Relaxed structures: amorphous Ge15Te59Se26

A learned potential made each cell by melting and quenching, and DFT then relaxed it at 0 K.

A cell of the glass, with its volume free (15 Ge, 26 Se and 59 Te atoms), relaxed in r2SCAN+rVV10:
100
Lattice="15.0628 0 0 0 15.0628 0 0 0 15.0628" pbc="T T T"
Te 12.223 11.465 0.042
Te 13.502 3.039 0.135
Se 11.917 7.09 0.231
Se 9.062 13.353 0.309
Te 10.627 1.825 0.523
Te 6.586 13.928 0.495
Se 1.361 11.554 0.626
Te 4.912 9.667 0.661
Te 3.824 2.838 0.827
Ge 6.637 2.984 1.133
Ge 3.121 5.49 1.33
Ge 1.042 13.783 1.425
Te 14.151 6.672 1.656
Se 6.759 0.735 2.233
Se 3.157 14.2 2.438
Te 5.397 6.229 2.51
Te 6.905 9.979 2.546
Te 13.022 11.543 2.666
Ge 2.937 1.494 2.92
Te 13.926 14.18 2.867
Te 0.411 2.297 3.015
Te 1.841 8.308 3.163
Te 9.113 6.297 3.269
Se 10.79 8.347 3.35
Te 1.404 5.563 3.533
Te 9.976 12.85 3.606
Se 10.668 2.423 3.663
Te 6.586 4.016 3.654
Ge 12.867 7.336 3.86
Te 5.107 11.12 4.32
Te 7.432 13.765 4.537
Ge 10.518 4.547 4.611
Te 4.089 1.872 5.229
Te 3.841 8.763 5.174
Se 12.592 5.465 5.325
Te 14.228 9.084 5.255
Te 8.738 1.466 5.628
Te 0.002 2.458 5.838
Te 11.107 12.678 6.149
Te 1.977 0.352 6.232
Se 0.233 12.274 6.176
Te 12.804 15.043 6.196
Te 8.752 7.865 6.322
Te 6.264 6.774 6.549
Te 2.679 5.204 6.741
Te 7.199 11.971 6.67
Se 3.903 13.246 6.76
Te 9.542 3.893 6.968
Te 12.063 9.465 6.958
Ge 2.174 11.782 7.409
Se 7.023 0.83 7.701
Te 0.313 6.257 7.655
Te 2.271 9.186 7.744
Te 6.648 4.384 7.969
Ge 14.6 13.747 8.086
Te 11.453 1.183 8.379
Se 12.242 7.261 8.411
Te 8.443 13.905 8.394
Te 8.824 9.739 8.463
Te 0.057 3.688 8.871
Te 12.506 12.284 9.141
Te 4.116 4.825 9.196
Te 4.004 1.948 9.462
Se 0.33 9.876 9.62
Se 1.945 12.344 9.739
Te 4.1 13.845 9.75
Te 12.721 3.593 10.219
Te 12.536 14.719 10.442
Te 8.251 2.491 10.741
Se 6.077 7.664 10.743
Te 12.225 8.425 10.668
Te 7.201 12.746 10.672
Te 9.417 5.045 10.914
Te 9.474 8.567 10.886
Se 2 6.827 10.971
Se 0.624 1.006 11.267
Ge 1.292 9.024 11.603
Se 9.544 12.669 11.702
Te 2.62 2.499 11.799
Ge 4.045 7.524 11.995
Te 13.626 5.545 12.14
Ge 7.356 6.115 12.089
Se 14.772 12.57 12.205
Se 3.421 9.801 12.408
Se 5.771 4.347 12.496
Te 3.821 13.744 12.626
Ge 1.288 14.296 12.746
Te 7.347 1.052 13.026
Ge 9.371 14.481 13.268
Se 11.43 0.572 13.436
Se 14.767 8.94 13.401
Se 4.345 5.832 13.711
Te 6.437 10.818 13.708
Te 0.504 4.552 13.859
Ge 14.637 11.219 14.146
Ge 11.963 4.944 14.353
Se 9.776 3.918 14.455
Te 7.866 6.971 14.548
Te 8.783 9.54 14.473
Se 0.629 0.289 14.763

A cell of the glass, with its volume free (15 Ge, 26 Se and 59 Te atoms), relaxed in r2SCAN+rVV10:
100
Lattice="15.064 0 0 0 15.064 0 0 0 15.064" pbc="T T T"
Te 11.316 7.433 0.081
Te 0.34 14.297 0.327
Te 4.56 1.634 0.354
Te 3.41 5.23 0.763
Te 0.094 7.493 0.826
Te 12.867 9.537 0.868
Te 8.899 8.637 0.979
Te 7.76 4.953 1.051
Te 10.372 11.072 1.458
Te 1.343 11.993 1.556
Te 7.007 2.341 1.729
Te 12.669 3.66 1.815
Te 5.45 13.309 1.757
Te 10.497 2.009 2.321
Te 5.625 6.246 2.265
Te 12.408 13.277 2.329
Te 1.011 2.069 2.625
Te 1.428 8.683 2.898
Te 4.956 10.882 2.878
Te 1.851 4.696 3.033
Se 7.423 10.176 3.012
Te 3.107 0.575 3.595
Te 12.682 6.46 3.815
Te 6.704 14.708 3.951
Te 10.993 15.01 4.032
Te 13.189 11.21 4.144
Te 10.047 7.811 4.373
Te 6.151 3.799 4.462
Te 0.38 12.737 4.646
Te 7.023 8.204 4.908
Te 14.867 8.695 5.259
Te 3.642 6.95 5.354
Se 9.722 11.941 5.356
Te 7.239 12.664 5.726
Te 0.746 4.993 6.004
Ge 13.211 5.097 5.964
Ge 2.539 0.537 6.131
Se 12.445 2.846 6.187
Te 1.647 10.621 6.189
Se 9.154 4.68 6.278
Se 0.165 0.841 6.445
Te 5.884 5.811 6.518
Te 6.527 1.981 6.623
Te 3.772 13.311 6.613
Ge 10.317 6.712 6.694
Te 9.07 0.914 6.955
Te 6.001 9.803 7.321
Ge 0.931 2.858 7.488
Ge 10.441 3.101 7.458
Ge 10.744 12.026 7.508
Se 3.26 2.282 7.604
Se 12.453 6.531 7.717
Se 11.995 14.055 7.679
Se 12.063 10.031 7.754
Te 3.31 8.311 7.884
Te 8.725 7.618 8.617
Se 0.81 7.488 8.779
Se 9.144 11.574 9.235
Te 4.714 13.766 9.177
Te 0.706 14.029 9.19
Ge 10.457 9.576 9.46
Te 14.864 3.534 9.69
Se 10.951 3.779 9.706
Se 7.121 4.031 9.78
Se 3.613 5.024 9.794
Ge 13.216 13.922 9.768
Ge 9.14 5.283 10.031
Te 5.438 11.135 9.974
Ge 1.322 5.608 10.08
Te 0.543 10.571 10.4
Te 3.298 9.44 10.825
Se 13.26 0.892 10.974
Se 9.637 14.863 10.965
Se 12.524 12.051 11.064
Se 4.635 1.683 11.239
Te 5.986 8.241 11.377
Te 13.093 7.456 11.577
Se 10.915 8.827 11.678
Te 1.341 12.996 11.675
Ge 3.761 3.818 11.866
Ge 7.278 4.116 12.167
Ge 10.633 13.06 12.176
Ge 11.299 0.88 12.3
Se 9.019 5.741 12.376
Se 1.005 6.061 12.409
Te 14.88 9.294 12.783
Se 9.125 11.365 12.777
Te 5.777 13.521 12.879
Ge 5.844 1.033 13.213
Se 7.979 2.117 13.23
Se 11.431 3.108 13.166
Te 1.488 3.566 13.167
Se 5.344 4.982 13.21
Te 2.215 0.338 13.682
Te 5.875 9.226 13.931
Se 11.453 14.32 14.034
Te 2.291 10.981 14.128
Te 13.519 2.478 14.516
Te 7.768 12.617 14.617
Te 3.304 8.444 14.847

A cell of the glass, with its volume free (15 Ge, 26 Se and 59 Te atoms), relaxed in r2SCAN+rVV10:
100
Lattice="15.0818 0 0 0 15.0818 0 0 0 15.0818" pbc="T T T"
Te 6.33 9.171 0.022
Ge 12.58 13.181 0.362
Te 9.035 9.702 0.478
Te 11.505 7.231 0.935
Se 2.04 7.866 1.01
Se 10.632 14.298 1.118
Te 4.433 11.831 1.358
Te 2.745 2.963 1.574
Te 13.294 5.224 1.706
Te 6.942 4.028 1.999
Te 5.438 6.288 1.977
Te 5.77 0.614 2.315
Se 13.819 12.737 2.299
Te 10.792 3.458 2.734
Te 2.415 13.044 2.741
Te 13.868 0.191 2.936
Te 12.255 8.998 2.948
Te 7.154 13.443 3.141
Ge 3.571 4.866 3.196
Te 5.145 9.78 3.182
Se 1.359 5.679 3.635
Te 3.47 0.318 3.84
Se 1.176 9.654 4.125
Te 8.621 7.895 4.171
Te 8.554 4.249 4.31
Te 8.89 10.701 4.306
Te 12.613 2.482 4.569
Te 9.074 14.781 4.58
Se 4.582 3.693 5.029
Te 11.227 7.501 5.027
Ge 1.655 7.534 5.083
Te 0.427 14.633 5.088
Se 13.557 4.712 5.577
Te 4.672 11.013 5.58
Se 3.899 7.44 5.855
Te 12.611 10.764 6.044
Te 1.037 2.551 6.172
Ge 15.058 9.873 6.222
Te 7.395 11.25 6.496
Ge 3.846 5.197 6.741
Te 7.56 0.385 6.807
Te 7.097 6.636 6.836
Se 0.016 7.547 6.815
Te 3.269 14.012 6.762
Te 12.981 13.4 6.904
Te 10.037 3.657 7.218
Ge 12.588 4.054 7.653
Se 1.778 4.599 7.727
Se 1.402 11.104 7.662
Te 2.888 1.409 7.928
Te 9.5 6.369 8.147
Te 9.755 0.423 8.492
Se 5.456 5.267 8.468
Te 10.627 12.897 8.46
Te 13.973 2.023 8.572
Te 5.597 13.181 8.593
Se 12.702 5.942 9.114
Te 4.927 9.443 9.084
Te 9.228 9.297 9.287
Te 2.857 7.797 9.811
Te 0.81 9.81 9.814
Se 3.919 11.654 9.882
Te 7.869 12.264 10.289
Te 13.636 12.168 10.643
Te 12.044 9.192 10.739
Te 0.714 14.075 10.766
Te 12.427 2.205 10.918
Te 6.514 1.394 11.144
Ge 13.258 4.648 11.062
Se 9.109 3.719 11.326
Se 0.51 4.985 11.267
Se 6.725 7.043 11.485
Te 4.242 14.878 11.479
Te 9.358 8.101 11.753
Ge 7.985 14.359 11.864
Se 14.31 8.631 12.242
Se 10.327 14.617 12.27
Ge 7.445 5.063 12.476
Te 0.979 2.872 12.762
Te 6.459 10.847 12.785
Se 12.207 5.783 12.871
Ge 14.192 10.894 12.882
Te 3.72 5.833 12.955
Ge 9.248 10.638 13.026
Te 5.431 3.513 13.135
Ge 10.399 4.292 13.239
Ge 0.512 13.967 13.334
Te 3.099 8.506 13.894
Se 13.403 14.729 13.86
Se 1.007 11.751 14.051
Te 7.12 13.555 14.199
Te 4.197 14.751 14.246
Ge 10.047 0.64 14.374
Se 11.505 2.542 14.402
Se 8.809 5.63 14.377
Se 1.686 0.494 14.598
Ge 1.993 4.472 14.579
Te 12.21 10.784 14.58
Se 7.822 1.136 14.823
Te 0.127 6.417 14.998

A cell of the glass, with its volume free (15 Ge, 26 Se and 59 Te atoms), relaxed in r2SCAN+rVV10:
100
Lattice="15.1058 0 0 0 15.1058 0 0 0 15.1058" pbc="T T T"
Ge 14.394 9.673 0.281
Se 13.987 7.359 0.614
Te 10.111 4.395 0.666
Te 0.356 2.108 1.227
Se 12.688 11.031 1.235
Te 10.446 1.773 1.293
Se 9.656 13.508 1.253
Te 1.668 10.041 1.383
Se 8.59 10.237 1.373
Ge 7.626 8.067 1.494
Te 3.325 3.136 1.583
Ge 14.303 12.748 1.639
Se 5.332 8.405 2.13
Te 5.839 4.351 2.489
Te 7.677 14.672 2.617
Te 14.69 4.319 2.893
Te 5.554 12.095 2.878
Te 3.691 14.137 2.909
Se 0.846 11.845 3.04
Se 13.308 14.403 3.047
Se 2.523 6.794 3.318
Se 8.614 6.802 3.277
Te 0.396 0.485 3.489
Ge 2.108 4.477 3.479
Ge 4.869 6.533 3.525
Ge 9.347 10.095 3.641
Se 10.598 8.049 3.652
Te 11.017 4.61 3.905
Te 11.334 1.863 4.01
Te 14.014 8.973 4.416
Te 10.763 12.171 4.355
Te 5.268 0.786 4.45
Te 3.848 10.433 4.484
Se 7.492 9.85 5.108
Te 8.611 13.666 5.116
Te 14.585 6.427 5.314
Se 2.862 3.675 5.595
Se 5.695 6.692 5.749
Te 2.907 12.756 5.743
Te 7.39 2.833 6.072
Te 12.219 5.39 6.358
Te 0.415 10.129 6.436
Ge 3.863 5.534 6.742
Te 13.623 2.508 6.869
Te 4.939 14.395 6.91
Te 8.997 4.96 6.987
Te 8.916 9.354 7.137
Te 11.88 14.096 7.316
Te 14.504 15.017 7.428
Se 2.503 7.246 7.531
Te 10.932 1.531 7.932
Se 5.106 10.102 8.024
Te 13.764 11.403 8.175
Te 8.909 11.98 8.162
Te 6.698 1.542 8.405
Te 3.238 11.772 8.463
Se 4.701 4.365 8.645
Te 0.766 5.614 8.624
Te 7.815 6.36 8.95
Te 8.813 15.087 9.343
Ge 6.77 11.122 9.395
Te 1.826 1.601 9.531
Te 13.691 8.968 9.648
Ge 2.581 4.048 9.696
Te 14.21 3.177 9.954
Te 12.025 5.02 10.187
Te 11.773 13 10.364
Se 10.076 3.338 10.46
Te 11.121 8.592 10.523
Te 0.918 13.118 10.657
Se 7.375 9.375 10.94
Se 5.881 12.727 10.93
Se 2.518 9.188 11.033
Te 13.682 14.677 11.174
Te 8.141 4.785 11.346
Se 14.631 6.715 11.815
Te 5.202 6.317 11.86
Te 2.892 4.673 12.247
Te 2.575 14.578 12.316
Ge 6.901 11.167 12.429
Ge 0.849 8.549 12.585
Te 0.079 3.03 12.717
Te 5.651 1.459 12.804
Ge 3.985 8.484 12.808
Te 9.99 0.718 12.949
Se 14.558 10.361 13.13
Se 9.072 11.802 13.116
Te 11.135 8.461 13.255
Ge 13.037 6.654 13.62
Te 12.835 4.036 13.98
Te 7.298 3.288 14.2
Te 5.179 10.382 14.215
Ge 8.672 13.905 14.218
Te 12.314 0.568 14.361
Se 2.269 7.78 14.383
Te 2.434 12.671 14.373
Te 6.102 14.452 14.516
Se 7.813 6.935 14.564
Ge 5.726 5.505 14.724
Se 0.05 13.724 14.767

A cell of the glass, with its volume free (15 Ge, 26 Se and 59 Te atoms), relaxed in r2SCAN+rVV10:
100
Lattice="15.1593 0 0 0 15.1593 0 0 0 15.1593" pbc="T T T"
Se 7.487 14.943 0.119
Te 6.574 6.89 0.195
Te 13.956 10.483 0.269
Te 10.877 7.504 0.381
Se 3.541 9.73 0.361
Te 10.719 10.281 0.471
Ge 6.155 1.664 0.652
Se 9.584 4.027 0.727
Se 1.255 13.625 0.747
Te 7.997 10.802 0.787
Ge 3.601 14.013 0.934
Te 13.507 4.425 1.116
Se 3.904 1.162 1.246
Ge 4.718 8.056 1.623
Te 11.426 2.761 1.926
Se 3.218 6.216 2.113
Ge 0.227 9.164 2.233
Te 12.909 6.865 2.335
Se 13.031 14.224 2.282
Te 8.659 6.876 2.527
Ge 3.563 10.797 2.5
Se 6.876 2.814 2.616
Se 4.768 12.843 2.628
Ge 0.193 14.623 2.643
Se 0.702 1.802 2.882
Te 9.582 15.05 3.134
Se 1.414 10.997 3.408
Se 5.021 9.262 3.642
Te 13.104 10.038 3.556
Te 7.012 0.588 3.84
Te 9.155 9.232 3.914
Te 0.379 5.535 4.292
Te 6.699 6.001 4.571
Se 0.843 13.924 4.835
Ge 1.382 1.096 5.039
Te 11.014 1.078 5.292
Se 3.763 1.298 5.323
Te 9.624 3.492 5.268
Te 11.597 6.394 5.535
Te 9.851 12.36 5.615
Te 1.483 7.661 5.743
Te 12.485 13.258 5.727
Te 13.804 4.025 5.842
Te 13.344 8.65 5.911
Te 3.873 6.161 6.063
Te 7.769 8.002 6.15
Te 3.201 10.735 6.428
Se 0.416 2.305 6.823
Te 6.181 13.776 7.077
Te 7.871 2.576 7.227
Ge 4.038 0.12 7.402
Te 10.11 10.306 7.481
Te 5.699 11.047 7.568
Te 5.308 7.422 7.988
Te 10.491 6.679 8.099
Te 14.715 10.767 8.236
Te 12.227 1.752 8.25
Se 14.592 6.515 8.326
Te 12.886 14.227 8.282
Te 1.762 14.483 8.435
Te 3.235 3.59 8.637
Ge 2.124 10.814 8.81
Se 4.929 1.683 8.991
Te 9.686 2.482 9.281
Te 9.32 14.139 9.404
Ge 12.585 6.415 9.636
Ge 14.958 8.524 9.569
Te 8.592 11.43 9.588
Te 2.984 12.839 10.24
Te 2.26 8.662 10.352
Te 7.393 8.447 10.483
Se 12.361 4.295 10.644
Te 4.158 4.912 10.843
Se 1.168 2.156 11.183
Se 13.164 8.211 11.155
Te 6.733 14.752 11.241
Te 11.808 11.352 11.28
Te 10.91 13.92 11.726
Te 9.597 7.657 11.912
Te 14.323 12.499 11.883
Se 0.497 5.926 12.12
Ge 2.09 4.085 12.253
Te 5.883 10.019 12.265
Te 4.207 0.019 12.486
Te 8.254 5.284 12.602
Se 10.078 1.618 12.888
Te 0.346 10.327 13.099
Te 0.995 0.635 13.235
Ge 7.785 0.999 13.217
Te 12.723 4.711 13.176
Te 7.707 11.718 13.361
Ge 10.24 3.909 13.61
Se 4.511 6.896 13.612
Se 6.381 2.877 13.724
Se 4.053 13.093 13.929
Te 13.543 1.237 14.045
Te 0.569 7.029 14.448
Se 2.552 3.576 14.522
Te 13.163 13.756 14.879
Ge 2.85 5.882 14.967

A cell of the glass, with its volume free (15 Ge, 26 Se and 59 Te atoms), relaxed in r2SCAN+rVV10:
100
Lattice="15.0898 0 0 0 15.0898 0 0 0 15.0898" pbc="T T T"
Te 5.975 3.557 0.022
Ge 4.702 5.875 0.198
Te 5.305 12.917 0.21
Te 3.735 1.868 0.388
Te 0.618 0.325 0.694
Se 11.254 11.888 0.727
Ge 13.103 13.641 0.674
Te 5.871 9.686 0.845
Te 10.288 7.822 1.091
Te 2.302 5.988 1.25
Te 12.948 8.736 1.226
Te 1.335 9.912 1.304
Te 13.846 4.574 1.615
Te 7.647 13.366 1.561
Se 6.065 7.193 1.671
Te 10.37 1.905 1.773
Te 8.753 9.951 2.473
Se 2.717 13.305 2.682
Te 6.988 0.551 2.972
Te 14.301 7.041 3.02
Te 9.096 3.798 3.302
Te 0.585 3.101 3.436
Se 15.009 10.75 3.367
Te 13.014 14.285 3.359
Te 10.266 14.711 3.468
Te 3.597 6.066 3.709
Te 11.224 5.416 4.003
Te 2.786 0.393 4.144
Se 3.596 9.828 4.205
Ge 1.949 11.613 4.215
Te 11.561 11.274 4.563
Ge 8.761 8.926 4.84
Ge 5.252 14.953 4.791
Se 7.766 6.741 4.879
Te 13.616 1.993 4.971
Te 1.257 5.608 5.227
Se 5.493 12.638 5.26
Se 11.032 8.954 5.568
Te 3.577 3.001 6.109
Ge 3.237 8.928 6.383
Se 7.265 9.967 6.425
Se 1.531 12.497 6.367
Te 5.985 1.731 6.468
Se 1.058 8.037 6.566
Se 10.973 1.335 6.675
Te 11.284 5.244 6.704
Ge 6.77 7.695 6.812
Se 8.45 13.734 6.767
Te 12.521 12.404 6.863
Se 4.514 6.984 6.995
Ge 3.835 12.431 6.973
Te 13.752 3.907 7.125
Ge 10.683 14.165 7.429
Se 4.079 10.358 8.107
Se 8.359 6.715 8.301
Se 4.333 14.243 8.397
Ge 12.298 2.054 8.536
Te 2.056 2.446 8.647
Te 14.043 0.165 8.96
Te 5.632 4.409 9.132
Ge 8.149 14.066 9.141
Se 0.299 9.428 9.216
Se 10.095 10.337 9.312
Te 12.481 7.357 9.718
Se 7.126 1.075 9.796
Se 6.836 12.188 9.833
Se 10.427 14.173 9.81
Te 3.006 4.736 9.863
Se 11.302 3.271 10.167
Te 14.004 11.388 10.195
Te 2.537 13.95 10.18
Ge 8.16 7.13 10.63
Ge 12 9.753 10.625
Ge 8.507 10.92 10.942
Te 0.096 1.632 11.009
Te 1.851 8.567 11.057
Te 10.546 6.417 11.464
Te 8.827 1.835 11.602
Te 6.825 5.03 11.638
Te 14.774 5.026 11.656
Se 7.183 9.059 11.662
Te 3.603 11.989 11.834
Te 12.924 13.448 12.473
Te 3.578 1.112 12.84
Se 8.972 12.376 12.782
Te 5.703 14.166 12.764
Te 4.638 7.085 12.949
Te 0.065 7.528 12.858
Se 11.486 9.493 12.932
Te 1.587 3.746 13.271
Ge 11.167 11.765 13.48
Te 1.738 13.5 13.795
Te 7.68 0.897 13.996
Te 11.669 0.281 14.125
Te 14.411 2.177 14.21
Te 10.404 3.842 14.168
Te 3.665 9.411 14.198
Te 8.371 5.643 14.345
Te 0.03 11.35 14.431
Te 12.266 6.127 14.641
